Relaxed surfaces of RhBi6ThN8O32 (Cm)

Miller indices refer to the conventional cell with roughly a = 11.4 Å, b = 11.4 Å, c = 9.5 Å, beta = 90.1°. A slab's termination, or an adsorbate's site, needn't be the most stable one. Unless it was free, the lattice is the bulk crystal's, which may come from another functional.

A (001) slab (12 Bi, 16 N, 64 O, 2 Rh and 2 Th atoms, net moment 6 μB), relaxed in r2SCAN+rVV10 with the first 56 atoms held:
96
Lattice="8.0862 0 0 -0.1081 8.0855 0 0 0 33.8781" pbc="T T F"
O 6.268 0.308 12.278
O 4.227 2.354 12.292
O 2.297 4.258 12.292
O 6.29 4.393 12.255
O 0.224 6.271 12.278
O 4.309 6.349 12.255
O 2.329 0.273 12.364
O 0.242 2.332 12.364
Bi 6.229 2.183 13.381
Bi 2.099 6.258 13.381
Bi 6.185 6.268 13.429
Th 2.172 2.201 13.594
O 4.104 1.624 14.993
O 1.569 4.125 14.993
O 1.707 0.197 15.106
O 0.174 1.709 15.106
O 5.75 4.285 15.102
O 4.208 5.806 15.102
O 5.77 0.263 15.183
O 0.186 5.773 15.183
N 0.612 0.621 15.652
N 4.693 0.675 15.69
N 0.612 4.702 15.69
N 4.707 4.77 15.667
O 0.073 0.074 16.553
O 4.231 0.262 16.709
O 0.206 4.234 16.709
O 4.222 4.279 16.651
O 2.283 2.313 17.169
O 6.376 2.24 17.46
O 2.155 6.406 17.46
N 2.72 2.756 18.189
O 5.73 5.807 18.397
N 6.935 2.32 18.516
N 2.227 6.965 18.516
O 1.884 0.042 18.735
O 0.016 1.884 18.735
O 3.753 2.272 18.775
O 2.222 3.783 18.775
N 6.553 6.642 18.756
O 7.759 6.341 18.978
O 6.237 7.843 18.978
O 6.372 2.904 19.543
O 2.819 6.411 19.543
Bi 4.194 4.25 20.302
Rh 0.259 0.263 20.409
Bi 4.275 0.245 20.483
Bi 0.188 4.278 20.483
O 6.335 0.376 21.637
O 6.358 4.462 21.614
O 0.292 6.34 21.637
O 4.376 6.417 21.614
O 2.396 0.341 21.723
O 0.309 2.401 21.723
O 4.295 2.422 21.652
O 2.365 4.327 21.652
O 2.313 2.344 7.704
O 6.386 2.251 8.069
O 2.165 6.416 8.069
N 2.704 2.74 8.756
N 6.906 2.263 9.146
O 5.612 5.687 9.075
N 2.17 6.935 9.146
O 8.055 1.782 9.379
O 3.716 2.229 9.375
O 2.179 3.745 9.375
N 6.445 6.532 9.39
O 1.674 8.078 9.379
O 7.657 6.234 9.582
O 6.131 7.739 9.582
O 6.328 2.821 10.184
O 2.736 6.365 10.184
Bi 4.116 4.172 10.935
Rh 0.202 0.204 11.056
Bi 4.212 0.177 11.126
Bi 0.121 4.214 11.126
Bi 6.291 2.254 22.737
Bi 2.169 6.321 22.737
Bi 6.243 6.327 22.804
Th 2.243 2.273 22.932
O 4.144 1.841 24.379
O 1.786 4.168 24.379
O 1.806 0.294 24.512
O 0.269 1.809 24.512
O 5.836 4.371 24.473
O 4.293 5.894 24.473
O 5.768 0.428 24.615
O 0.351 5.773 24.615
N 0.759 0.769 25.109
N 4.726 0.92 25.128
N 0.857 4.738 25.128
N 4.802 4.866 25.059
O 0.305 0.309 26.104
O 4.346 4.404 26.066
O 4.278 0.622 26.19
O 0.564 4.286 26.19

A (111) slab (12 Bi, 16 N, 64 O, 2 Rh and 2 Th atoms, net moment 4 μB), relaxed in r2SCAN+rVV10 with the first 41 atoms held:
96
Lattice="8.0862 0 0 0.1757 12.3235 0 0 0 27.3711" pbc="T T F"
O 5.663 0.864 11.439
Bi 4.126 3.324 11.495
Bi 0.12 3.443 11.633
Bi 6.229 6.476 11.563
Th 2.172 6.626 11.716
N 0.612 9.217 11.855
N 4.693 9.21 11.92
O 8.159 10.256 12.025
O 7.692 0.958 12.222
O 4.104 8.064 12.188
N 6.486 0.594 12.306
O 0.174 8.094 12.325
O 4.231 10.252 12.27
N 2.159 0.201 12.396
O 2.297 4.299 12.432
O 6.29 4.183 12.509
O 2.751 1.342 12.643
O 1.884 11.935 13.42
O 6.345 12.304 13.363
O 4.309 2.91 13.994
O 0.224 2.978 13.951
O 1.569 6.437 14.087
O 2.283 9.268 14.127
O 5.75 6.415 14.28
O 6.376 9.536 14.261
Rh 0.084 0.739 14.677
Bi 4.099 0.806 14.711
Bi 2.099 3.825 14.658
Bi 6.185 3.855 14.697
O 8.103 10.736 14.82
N 4.707 6.528 15.015
N 0.612 6.59 14.979
N 6.935 10.287 15.008
N 2.72 9.754 15.127
O 3.753 10.514 15.141
O 4.222 7.596 15.283
O 0.206 7.669 15.286
O 4.208 5.425 15.435
O 0.186 5.509 15.462
O 6.159 1.598 15.562
O 2.221 1.686 15.592
O 1.889 8.097 4.701
O 4.905 8.87 4.969
N 2.012 8.574 5.784
N 5.281 9.068 6.082
O 1.574 9.69 6.157
O 2.67 7.903 6.737
O 6.031 8.18 6.707
O 5.006 10.104 6.763
O 5.91 4.126 7.835
O 2.921 4.089 7.927
O 7.019 2.36 8.435
O 0.832 4.493 8.387
O 0.276 8.338 8.389
Bi 2.297 9.162 8.542
Bi 4.345 6.186 8.568
N 6.418 3.379 8.688
N 1.941 4.037 8.689
Bi 6.265 9.162 8.735
O 4.313 8.351 8.962
Rh 0.305 6.662 9.301
O 6.362 6.92 9.367
O 2.301 6.97 9.396
O 2.11 3.547 9.869
O 6.28 3.749 9.946
O 4.236 5.562 10.755
O 0.195 5.585 11.116
O 1.71 9.075 11.171
O 5.799 9.094 11.306
O 2.263 12.104 11.263
O 6.363 10.667 16.101
O 2.23 9.488 16.278
O 4.156 0.396 16.999
O 0.069 0.545 17.03
O 3.905 3.228 17.175
O 1.148 3.648 17.227
O 7.123 4.034 17.639
Bi 6.112 1.191 17.75
Th 2.145 1.293 17.819
Bi 8.051 10.554 17.844
Bi 4.028 10.354 17.854
N 0.102 3.525 17.951
O 6.499 8.732 18.249
N 3.895 3.727 18.372
O 2.341 11.523 18.468
O 4.288 4.827 18.62
O 6.394 11.59 18.606
O 2.824 8.602 18.9
O 0.216 2.773 18.962
O 3.432 2.925 19.267
N 6.888 8.542 19.478
O 7.82 9.322 19.88
N 3.322 8.819 20.076
O 4.163 9.799 20.135
O 6.401 7.696 20.168
O 3.027 8.167 21.029

A (021) slab (18 Bi, 24 N, 96 O, 3 Rh and 3 Th atoms, net moment 5 μB), relaxed in r2SCAN+rVV10 with the first 65 atoms held:
144
Lattice="11.3589 0 0 -5.5832 10.9876 0 0 0 30.3319" pbc="T T F"
N 1.022 7.787 12.09
N 6.551 7.775 12.082
Bi 3.08 2.406 12.167
Bi 8.76 2.413 12.155
O 1.257 0.101 12.58
O 5.784 8.542 12.554
O 0.332 8.626 12.606
O 1.409 6.739 12.716
O 7.018 6.745 12.713
O 4.157 0.011 12.802
O 9.867 0.181 12.914
O -2.43 9.067 12.877
Bi 5.929 4.345 13.324
O -1.641 6.281 13.254
Bi 0.25 4.321 13.364
O 4.24 6.415 13.398
N -1.807 9.936 13.411
O 2.479 10.113 13.52
N 3.651 10.419 13.708
O -1.058 2.677 13.931
O 7.545 2.595 14.02
O 1.83 2.727 14.014
O 4.645 2.608 14.07
Bi 5.874 0.748 14.518
N -1.903 6.305 14.544
Rh 0.273 0.84 14.574
N 3.777 6.294 14.563
O -1.426 9.872 14.635
O 4.284 10.048 14.735
O -4.327 9.714 14.815
O -2.521 7.194 15.044
O 4.039 5.131 15.123
O 3.158 7.141 15.13
O -1.44 5.321 15.177
O 6.073 7.853 15.407
O 0.394 7.762 15.555
N 6.522 8.932 15.669
Bi 8.805 2.866 15.821
O 1.339 4.858 15.782
O 7.089 4.858 15.775
Th 3.093 3.007 15.907
O 0.864 9.782 16.247
O 7.545 1.137 16.391
O 4.645 1.188 16.38
N 0.843 8.482 16.399
O 10.301 1.094 16.504
O 1.83 1.191 16.511
O 6.543 9.382 16.897
N 0.872 4.76 16.985
N 6.701 4.772 16.993
Bi -2.503 10.386 17.058
Bi 3.177 10.378 17.07
O 0.104 5.527 17.457
O 6.012 5.611 17.509
O 1.353 8.073 17.483
O 1.339 3.73 17.616
O 7.089 3.724 17.619
O 4.253 7.984 17.705
O 3.25 6.052 17.78
O -1.395 8.153 17.817
Bi 0.25 1.33 18.227
O 4.039 3.266 18.157
Bi 5.929 1.306 18.267
O -1.44 3.4 18.301
N 3.872 6.921 18.314
O 3.337 2.798 6.709
O -1.231 3.299 7.452
O 5.201 3.63 7.51
O 8.126 2.457 7.574
N 4.005 3.146 7.63
O 2.551 7.494 7.739
Bi 4.56 7.392 7.946
N 9.137 2.851 8.088
O -2.309 9.253 8.162
O 4.255 9.951 8.354
O -3.217 7.343 8.681
Bi 0.682 7.248 8.766
O 3.61 3.099 8.864
N -2.431 8.311 8.91
O -0.97 5.669 9.314
O 4.503 5.713 9.253
O 9.272 2.844 9.395
Rh 5.39 3.97 9.536
O 1.625 5.568 9.528
N 3.956 9.669 9.529
O 6.028 2.005 9.576
Bi 0.084 3.847 9.591
O 7.023 4.834 9.721
O 4.23 8.416 9.896
O -1.723 8.222 9.992
O 3.451 10.409 10.327
O 6.143 0.006 10.367
N 6.14 1.192 10.567
O -5.12 10.756 10.582
Th -2.712 5.985 10.85
O 6.996 7.874 10.887
O 1.48 7.963 10.88
Bi 3.16 5.918 11.036
O 0.889 1.791 11.272
O 4.758 4.125 11.444
N 0.843 0.495 11.458
O -0.953 4.079 11.516
O 6.272 1.689 11.746
O 2.048 4.183 11.756
O 7.752 4.281 12.062
O -3.283 7.291 18.435
N -2.077 7.481 18.593
O 4.775 10.612 18.92
O -3.74 10.677 18.9
O -1.096 10.782 18.909
O 2.036 10.815 18.895
N 9.335 3.357 19.418
N 3.841 3.305 19.457
Bi 6.051 8.772 19.501
O 4.274 6.803 19.558
O -1.48 6.974 19.622
O 2.98 3.993 19.931
O 8.705 4.264 19.885
O 1.583 6.294 20.044
Rh 0.476 9.846 19.975
O 9.454 2.229 20.069
O 4.592 2.56 20.136
O 0.063 4.847 20.599
Bi -2.514 10.904 20.748
N 0.672 5.861 20.843
Th 3.427 10.964 20.846
O 6.676 0.844 21.129
O 6.955 6.516 21.114
O -3.601 9.068 21.063
O 2.008 9.165 21.104
O 0.263 0.527 21.216
O 4.605 8.977 21.153
O -1.049 9.358 21.199
Bi 3.063 7.409 21.466
Bi -2.195 7.585 21.67
O 0.464 6.555 21.892
N 6.418 6.565 22.281
N 6.924 0.722 22.438
O 5.254 6.186 22.429
N 0.178 0.481 22.502
O 10.363 0.465 22.974
O 1.173 0.44 23.191
O 5.981 0.731 23.168
O 7.097 7 23.231

A (11-2) slab (18 Bi, 24 N, 96 O, 3 Rh and 3 Th atoms, net moment 7 μB), relaxed in r2SCAN+rVV10 with the first 93 atoms held:
144
Lattice="8.0862 0 0 -0.1486 18.7434 0 0 0 32.3947" pbc="T T F"
O 2.684 4.357 12.462
Bi 4.031 6.489 12.606
O 0.066 8.977 12.608
Rh 0.016 6.468 12.679
O 4.052 8.96 12.681
O 7.624 4.015 12.917
N 0.329 16.141 12.942
N 4.41 16.207 12.936
O 5.595 3.262 13.153
O 1.423 15.501 13.204
O 5.486 15.597 13.17
N 6.418 4.164 13.259
N 2.092 4.325 13.628
O 2.121 10.61 13.632
O 6.102 5.316 13.667
O 6.115 10.708 13.732
Bi 1.924 12.886 13.687
Bi 6.009 12.918 13.65
O 0.071 1.056 13.83
O 4.087 1.066 13.903
O 1.641 5.441 14.019
O 3.82 16.681 14.014
O -0.11 16.811 13.959
O 2.02 3.313 14.264
Bi -0.056 9.983 14.62
O 0.048 12.346 14.649
O 6.129 8.325 14.748
O 4.133 12.402 14.708
Bi 3.95 9.869 14.763
N 0.477 0.953 14.947
O 7.859 7.037 14.939
N 4.572 1 15.001
O 3.51 7.393 15.098
O 5.614 0.298 15.249
O 1.434 0.105 15.263
N 6.692 7.305 15.346
Th 1.888 16.483 15.514
O 2.045 14.198 15.617
O 5.984 14.185 15.709
Bi 5.946 16.36 15.689
N 2.477 7.52 15.848
O 0.051 1.627 15.921
O 7.916 4.379 15.926
O 3.987 4.62 15.885
O 1.979 8.702 15.852
O 4.073 1.616 16.008
O 6.133 6.709 16.221
O 2.039 6.627 16.51
O 2.576 11.363 16.499
Bi 3.923 13.495 16.644
O -0.042 15.982 16.645
Rh -0.092 13.474 16.716
O 3.944 15.965 16.718
N 0.369 4.403 16.979
N 4.45 4.469 16.973
O 7.516 11.02 16.954
O 1.463 3.763 17.241
O 5.526 3.859 17.207
O 5.487 10.267 17.191
N 6.31 11.17 17.296
Bi 1.964 1.148 17.724
Bi 6.049 1.18 17.688
N 1.984 11.33 17.666
O 5.994 12.322 17.704
O 2.013 17.615 17.669
O 6.007 17.713 17.769
O -0.038 8.061 17.868
O 3.979 8.072 17.94
O 8.017 5.073 17.996
O 3.861 4.943 18.051
O 1.533 12.446 18.056
O 1.912 10.318 18.301
O 0.089 0.608 18.687
O 4.173 0.664 18.745
Bi 7.923 16.989 18.658
O 6.021 15.33 18.785
Bi 3.842 16.875 18.8
N 0.369 7.958 18.984
N 4.463 8.005 19.039
O 7.751 14.043 18.976
O 3.402 14.399 19.135
O 1.326 7.11 19.3
O 5.506 7.303 19.286
N 6.583 14.311 19.383
Th 1.929 4.745 19.551
O 6.024 2.447 19.746
O 2.085 2.459 19.654
Bi 5.986 4.622 19.727
N 2.368 14.525 19.885
O 1.87 15.708 19.89
O -0.057 8.632 19.958
O 3.965 8.621 20.045
O 6.025 13.714 20.259
O 4.61 10.178 8.166
O 7.731 7.651 8.285
N 3.842 9.925 9.04
N 0.393 8.156 9.068
O 1.615 7.9 9.186
O 2.717 10.471 9.205
O -0.037 9.067 9.928
O 4.106 12.825 9.906
O 4.132 9.02 9.964
O 7.438 11.951 10.271
N 0.12 12.348 11.112
N 4.119 12.855 11.105
O 1.246 11.764 11.338
Th 2.032 9.29 11.38
Bi 6.107 9.251 11.554
O 6.051 7.177 11.753
O 4.679 11.889 11.795
O 3.605 13.782 11.794
O 2.071 7.164 11.875
O 7.954 13.338 11.866
O 7.898 16.156 11.878
O 3.96 16.419 11.858
Rh 7.655 1.396 20.61
Bi 3.883 1.609 20.64
O 1.948 13.642 20.574
O 2.248 18.453 20.552
O -0.036 4.634 20.698
O 4.014 4.351 20.807
O 5.793 18.603 20.766
N 5.883 17.39 21.249
O 6.994 16.845 21.254
Bi 5.792 8.004 21.649
Bi 1.8 8.055 21.617
O 4.847 16.843 21.609
O 2.02 5.927 21.747
N 1.586 18.275 21.672
O 0.738 0.295 21.872
O 5.967 5.895 21.923
O 7.31 2.513 22.332
O 1.92 17.455 22.475
O 2.393 3.15 22.605
O -0.024 7.453 22.557
O 3.936 7.487 22.583
Bi 8.012 5.268 22.713
Bi 3.883 5.236 22.773
O 5.472 1.536 23.037
N 6.218 2.498 23.028
O 5.968 3.562 23.664
N 2.028 2.976 23.847
O 1.92 1.871 24.312
O 1.812 4.044 24.496

A (20-1) slab (18 Bi, 24 N, 96 O, 3 Rh and 3 Th atoms, net moment 5 μB), relaxed in r2SCAN+rVV10 with the first 56 atoms held:
144
Lattice="11.5118 0 0 -5.7559 10.9979 0 0 0 29.9665" pbc="T T F"
O -1.069 2.813 12.41
O 1.069 2.813 12.41
O 5.756 0.73 12.479
N 5.756 1.925 12.474
O 4.68 2.624 12.49
O 6.832 2.624 12.49
O 2.929 0.29 12.643
O 8.583 0.29 12.643
Bi 5.756 4.825 13.15
Rh 0 4.957 13.16
N -2.867 10.746 13.705
N 2.867 10.746 13.705
O -1.466 6.893 13.794
O 1.466 6.893 13.794
O 4.364 6.819 13.882
O 7.148 6.819 13.882
O 3.26 4.48 14.035
O 8.252 4.48 14.035
Th 0 8.603 14.223
Bi 5.756 8.48 14.338
O -1.781 10.29 14.293
O 1.781 10.29 14.293
O -3.922 10.557 14.365
O 3.922 10.557 14.365
N 2.449 3.595 14.557
N 9.063 3.595 14.557
O 2.791 2.46 14.729
O 8.721 2.46 14.729
O -1.312 4.049 14.876
O 1.312 4.049 14.876
O 0 1.536 14.959
O 5.756 1.74 15.102
Bi -2.871 6.494 15.51
Bi 2.871 6.494 15.51
O 5.756 4.353 16.012
N 0 1.173 16.086
N 5.756 1.264 16.206
O -4.245 8.285 16.215
O -1.356 8.31 16.227
O 1.356 8.31 16.227
O 4.245 8.285 16.215
Bi -2.901 9.911 16.749
Bi 2.901 9.911 16.749
O 1.077 0.953 16.77
O 4.673 0.986 16.832
O 6.839 0.986 16.832
O 10.435 0.953 16.77
N 5.756 5.274 16.821
O 4.686 5.795 17.243
O 6.825 5.795 17.243
O 0 3.713 17.313
N 0 4.907 17.307
O -1.076 5.606 17.323
O 1.076 5.606 17.323
O 2.827 3.273 17.476
O 8.685 3.273 17.476
O 4.306 6.406 7.412
O 7.206 6.406 7.412
O -2.13 6.561 7.39
O 2.13 6.561 7.39
N -3.175 6.427 7.978
N 3.175 6.427 7.978
Bi 0 2.01 8.942
O 4.448 3.718 8.99
O 7.064 3.718 8.99
O 2.546 1.402 9.336
O 8.966 1.402 9.336
Rh 5.756 2.167 9.301
O -1.275 3.631 9.306
O 1.275 3.631 9.306
O -3.204 6.264 9.263
O 3.204 6.264 9.263
N 3.296 0.332 9.419
N 8.216 0.332 9.419
Th 5.756 5.531 9.358
O -2.963 10.229 9.384
O 2.963 10.229 9.384
O 4.54 0.508 9.525
O 6.972 0.508 9.525
Bi 0 5.439 9.678
O 0 8.309 10.013
O 5.756 7.962 10.078
Bi 3.121 3.372 10.591
Bi 8.391 3.372 10.591
O 0 1.399 11.128
N 5.756 8.63 11.154
N 0 8.709 11.16
O 4.406 5.324 11.418
O 7.106 5.324 11.418
O -1.37 5.388 11.404
O 1.37 5.388 11.404
O -4.676 8.945 11.69
O 4.676 8.945 11.69
O -1.076 8.905 11.814
O 1.076 8.905 11.814
N 0 2.347 12.011
Bi -2.848 6.86 11.97
Bi 2.848 6.86 11.97
Rh 5.756 7.977 17.953
Bi 0 7.979 18.081
O -2.725 7.348 18.355
O 2.725 7.348 18.355
O -1.408 9.745 18.513
O 1.408 9.745 18.513
N 2.916 2.937 18.616
N 8.595 2.937 18.616
O -4.315 9.832 18.594
O 4.315 9.832 18.594
Bi 5.756 0.438 19.125
Th 0 0.526 19.182
O 1.947 2.297 19.216
O 9.565 2.297 19.216
O 3.935 3.126 19.348
O 7.577 3.126 19.348
N -3.352 6.814 19.303
N 3.352 6.814 19.303
O 4.588 7.178 19.48
O 6.924 7.178 19.48
O 0 4.703 20.095
O -2.868 6.037 20.088
O 2.868 6.037 20.088
Bi -2.896 9.645 20.491
Bi 2.896 9.645 20.491
O 4.116 0.395 20.637
O 7.395 0.395 20.637
O 0 8.952 20.704
O 1.535 0.375 20.917
O 9.977 0.375 20.917
N 0 4.01 21.102
Bi 2.971 2.008 21.392
Bi 8.541 2.008 21.392
O -1.082 3.638 21.65
O 1.082 3.638 21.65
O 5.756 2.457 21.707
O 4.67 8.61 21.97
O 6.842 8.61 21.97
N 0 9.086 21.992
N 5.756 7.975 22.137
O 5.756 6.807 22.47
O -1.087 9.16 22.575
O 1.087 9.16 22.575
N 5.756 1.797 22.797
O 4.672 1.475 23.319
O 6.84 1.475 23.319

A (20-1) slab (18 Bi, 24 N, 96 O, 3 Rh and 3 Th atoms, net moment 5 μB), relaxed in r2SCAN+rVV10 with the first 56 atoms held:
144
Lattice="11.5118 0 0 -5.7559 10.9979 0 0 0 29.9665" pbc="T T F"
O -1.069 2.813 12.41
O 1.069 2.813 12.41
O 5.756 0.73 12.479
N 5.756 1.925 12.474
O 4.68 2.624 12.49
O 6.832 2.624 12.49
O 2.929 0.29 12.643
O 8.583 0.29 12.643
Bi 5.756 4.825 13.15
Rh 0 4.957 13.16
N -2.867 10.746 13.705
N 2.867 10.746 13.705
O -1.466 6.893 13.794
O 1.466 6.893 13.794
O 4.364 6.819 13.882
O 7.148 6.819 13.882
O 3.26 4.48 14.035
O 8.252 4.48 14.035
Th 0 8.603 14.223
Bi 5.756 8.48 14.338
O -1.781 10.29 14.293
O 1.781 10.29 14.293
O -3.922 10.557 14.365
O 3.922 10.557 14.365
N 2.449 3.595 14.557
N 9.063 3.595 14.557
O 2.791 2.46 14.729
O 8.721 2.46 14.729
O -1.312 4.049 14.876
O 1.312 4.049 14.876
O 0 1.536 14.959
O 5.756 1.74 15.102
Bi -2.871 6.494 15.51
Bi 2.871 6.494 15.51
O 5.756 4.353 16.012
N 0 1.173 16.086
N 5.756 1.264 16.206
O -4.245 8.285 16.215
O -1.356 8.31 16.227
O 1.356 8.31 16.227
O 4.245 8.285 16.215
Bi -2.901 9.911 16.749
Bi 2.901 9.911 16.749
O 1.077 0.953 16.77
O 4.673 0.986 16.832
O 6.839 0.986 16.832
O 10.435 0.953 16.77
N 5.756 5.274 16.821
O 4.686 5.795 17.243
O 6.825 5.795 17.243
O 0 3.713 17.313
N 0 4.907 17.307
O -1.076 5.606 17.323
O 1.076 5.606 17.323
O 2.827 3.273 17.476
O 8.685 3.273 17.476
O 4.304 6.395 7.408
O 7.208 6.395 7.408
O -2.128 6.546 7.387
O 2.128 6.546 7.387
N -3.174 6.417 7.975
N 3.174 6.417 7.975
Bi 0 2.011 8.942
O 4.448 3.715 8.996
O 7.064 3.715 8.996
O 2.546 1.403 9.339
O 8.966 1.403 9.339
Rh 5.756 2.165 9.304
O -1.275 3.633 9.306
O 1.275 3.633 9.306
O -3.203 6.261 9.26
O 3.203 6.261 9.26
N 3.295 0.333 9.421
N 8.217 0.333 9.421
Th 5.756 5.53 9.358
O -2.966 10.23 9.385
O 2.966 10.23 9.385
O 4.539 0.506 9.526
O 6.973 0.506 9.526
Bi 0 5.442 9.679
O 0 8.312 10.013
O 5.756 7.959 10.075
Bi 3.116 3.378 10.595
Bi 8.396 3.378 10.595
O 0 1.399 11.128
N 5.756 8.631 11.149
N 0 8.71 11.161
O 4.405 5.325 11.417
O 7.107 5.325 11.417
O -1.372 5.388 11.405
O 1.372 5.388 11.405
O -4.676 8.947 11.684
O 4.676 8.947 11.684
O -1.076 8.906 11.815
O 1.076 8.906 11.815
N 0 2.347 12.011
Bi -2.85 6.862 11.973
Bi 2.85 6.862 11.973
Rh 5.756 7.975 17.989
Bi 0 7.961 18.074
O -2.711 7.349 18.414
O 2.711 7.349 18.414
O -1.409 9.747 18.521
O 1.409 9.747 18.521
N 2.923 2.923 18.611
N 8.589 2.923 18.611
O -4.307 9.831 18.598
O 4.307 9.831 18.598
Bi 5.756 0.449 19.119
Th 0 0.518 19.181
O 1.949 2.288 19.214
O 9.563 2.288 19.214
O 3.949 3.09 19.337
O 7.563 3.09 19.337
N -3.342 6.765 19.339
N 3.342 6.765 19.339
O 4.563 7.133 19.543
O 6.949 7.133 19.543
O 0 4.654 20.102
O -2.849 5.935 20.065
O 2.849 5.935 20.065
Bi -2.867 9.627 20.45
Bi 2.867 9.627 20.45
O 4.123 0.374 20.635
O 7.388 0.374 20.635
O 0 8.917 20.703
O 1.539 0.351 20.914
O 9.973 0.351 20.914
N 0 3.973 21.115
Bi 2.965 1.983 21.388
Bi 8.547 1.983 21.388
O 5.756 2.434 21.703
O -1.082 3.606 21.668
O 1.082 3.606 21.668
N 0 9.055 21.992
O 4.674 8.569 22.077
O 6.837 8.569 22.077
N 5.756 7.942 22.228
O 5.756 6.761 22.535
O -1.087 9.13 22.572
O 1.087 9.13 22.572
N 5.756 1.774 22.794
O 4.672 1.453 23.316
O 6.84 1.453 23.316
